Relaxed crystal structures

NaTeO2Cl (P21/m), relaxed in HSE06:
{"group": "P2_1/m", "cell": {"a": 6.188, "b": 4.009, "c": 7.635, "beta": 100.61}, "sites": [["Na", "2e", 0.2024, 0.25, 0.4464], ["Te", "2e", 0.1575, 0.25, 0.8943], ["Cl", "2e", 0.5708, 0.25, 0.2859], ["O", "2e", 0.9324, 0.25, 0.0546], ["O", "2e", 0.9779, 0.25, 0.679]]}

SrBiO2Cl (Cmcm), relaxed in HSE06:
{"group": "Cmcm", "cell": {"a": 5.735, "b": 12.584, "c": 5.6}, "sites": [["Sr", "4c", 0, 0.3925, 0.25], ["Bi", "4c", 0, 0.0806, 0.25], ["Cl", "4c", 0, 0.7441, 0.25], ["O", "8e", 0.2315, 0, 0]]}

PbLuO2Cl (P21/m), relaxed in HSE06:
{"group": "P2_1/m", "cell": {"a": 6.513, "b": 3.844, "c": 8.208, "beta": 107.91}, "sites": [["Lu", "2e", 0.1609, 0.25, 0.4177], ["Pb", "2e", 0.1907, 0.25, 0.9227], ["Cl", "2e", 0.548, 0.25, 0.3451], ["O", "2e", 1.0199, 0.25, 0.1377], ["O", "2e", 1.0014, 0.25, 0.6196]]}

BaLuO2Cl (Pnma), relaxed in r2SCAN:
{"group": "Pnma", "cell": {"a": 7.537, "b": 3.483, "c": 14.793}, "sites": [["Lu", "4c", 0.1304, 0.25, 0.0651], ["Ba", "4c", 0.3921, 0.25, 0.8843], ["Cl", "4c", 0.3066, 0.25, 0.2258], ["O", "4c", 0.1822, 0.25, 0.5214], ["O", "4c", 0.0454, 0.25, 0.9248]]}

HfO(OH)Cl (P21/m), relaxed in HSE06:
{"group": "P2_1/m", "cell": {"a": 5.847, "b": 3.308, "c": 6.989, "beta": 102.57}, "sites": [["Hf", "2e", 0.2497, 0.25, 0.0883], ["H", "2e", 0.6391, 0.75, 0.2747], ["Cl", "2e", 0.2165, 0.75, 0.3808], ["O", "2e", 0.1178, 0.75, 0.9321], ["O", "2e", 0.5407, 0.75, 0.1444]]}

HfO(OH)Cl (P3m1), relaxed in r2SCAN:
{"group": "P3m1", "cell": {"a": 3.519, "c": 6.073}, "sites": [["Hf", "1a", 0, 0, 0], ["Cl", "1a", 0, 0, 0.4028], ["O", "1b", "1/3", "2/3", 0.0538], ["O", "1c", "2/3", "1/3", 0.8107], ["H", "1c", "2/3", "1/3", 0.6502]]}

HfO(OH)Cl (C2/m), relaxed in HSE06:
{"group": "C2/m", "cell": {"a": 12.234, "b": 3.547, "c": 8.494, "beta": 126.7}, "sites": [["Hf", "4i", 0.1643, 0, 0.0578], ["H", "4i", 0.0883, 0, 0.3064], ["Cl", "4i", 0.8072, 0, 0.3519], ["O", "4i", 0.6564, 0, 0.9324], ["O", "4i", 0.0494, 0, 0.1685]]}

BaBiO2Cl (Cmcm), relaxed in HSE06:
{"group": "Cmcm", "cell": {"a": 5.917, "b": 13.205, "c": 5.695}, "sites": [["Ba", "4c", 0, 0.3833, 0.25], ["Bi", "4c", 0, 0.0744, 0.25], ["Cl", "4c", 0, 0.746, 0.25], ["O", "8e", 0.2245, 0, 0]]}

BaLuO2Cl (Cmcm), relaxed in r2SCAN:
{"group": "Cmcm", "cell": {"a": 4.206, "b": 20.8, "c": 4.517}, "sites": [["Lu", "4c", 0, 0.0532, 0.25], ["Ba", "4c", 0, 0.3563, 0.25], ["Cl", "4c", 0, 0.1962, 0.25], ["O", "4c", 0, 0.949, 0.25], ["O", "4c", 0, 0.5807, 0.25]]}

Pb2(C2O4)Cl2 (C2/m), relaxed in HSE06:
{"group": "C2/m", "cell": {"a": 6.039, "b": 5.984, "c": 9.627, "beta": 95.6}, "sites": [["Pb", "4i", 0.7651, 0, 0.2752], ["Cl", "4i", 0.2239, 0, 0.382], ["C", "4g", 0, 0.1294, 0], ["O", "8j", 0.9466, 0.2251, 0.1071]]}

HfO(OH)Cl (C2/m), relaxed in HSE06:
{"group": "C2/m", "cell": {"a": 24.034, "b": 3.413, "c": 8.491, "beta": 123.43}, "sites": [["Hf", "4i", 0.0822, 0, 0.0504], ["Hf", "4i", 0.667, 0, 0.9113], ["H", "4i", 0.0397, 0, 0.2946], ["H", "4i", 0.2187, 0, 0.7384], ["Cl", "4i", 0.6506, 0, 0.332], ["Cl", "4i", 0.0895, 0, 0.6269], ["O", "4i", 0.0223, 0, 0.1616], ["O", "4i", 0.5798, 0, 0.9184], ["O", "4i", 0.1713, 0, 0.051], ["O", "4i", 0.2265, 0, 0.8626]]}
